Relaxed crystal structures

CsNbBr3 (P-6m2), relaxed in r2SCAN+rVV10:
{"group": "P-6m2", "cell": {"a": 7.906, "c": 5.776}, "sites": [["Cs", "1c", "1/3", "2/3", 0], ["Cs", "1f", "2/3", "1/3", 0.5], ["Nb", "2g", 0, 0, 0.2031], ["Br", "3j", 0.823, 0.177, 0], ["Br", "3k", 0.1613, 0.8387, 0.5]]}

MoIBr3 (P21/m), relaxed in r2SCAN+rVV10:
{"group": "P2_1/m", "cell": {"a": 6.525, "b": 6.156, "c": 16.267, "beta": 100.13}, "sites": [["Mo", "4f", 0.8313, 0.4857, 0.1779], ["Br", "2e", 0.1576, 0.25, 0.1793], ["Br", "2e", 0.7138, 0.25, 0.2924], ["Br", "2e", 0.6192, 0.25, 0.0622], ["Br", "2e", 0.5185, 0.75, 0.1774], ["Br", "2e", 0.0332, 0.75, 0.2885], ["Br", "2e", 0.9401, 0.75, 0.0678], ["I", "2e", 0.1244, 0.25, 0.4413], ["I", "2e", 0.4354, 0.25, 0.5742]]}
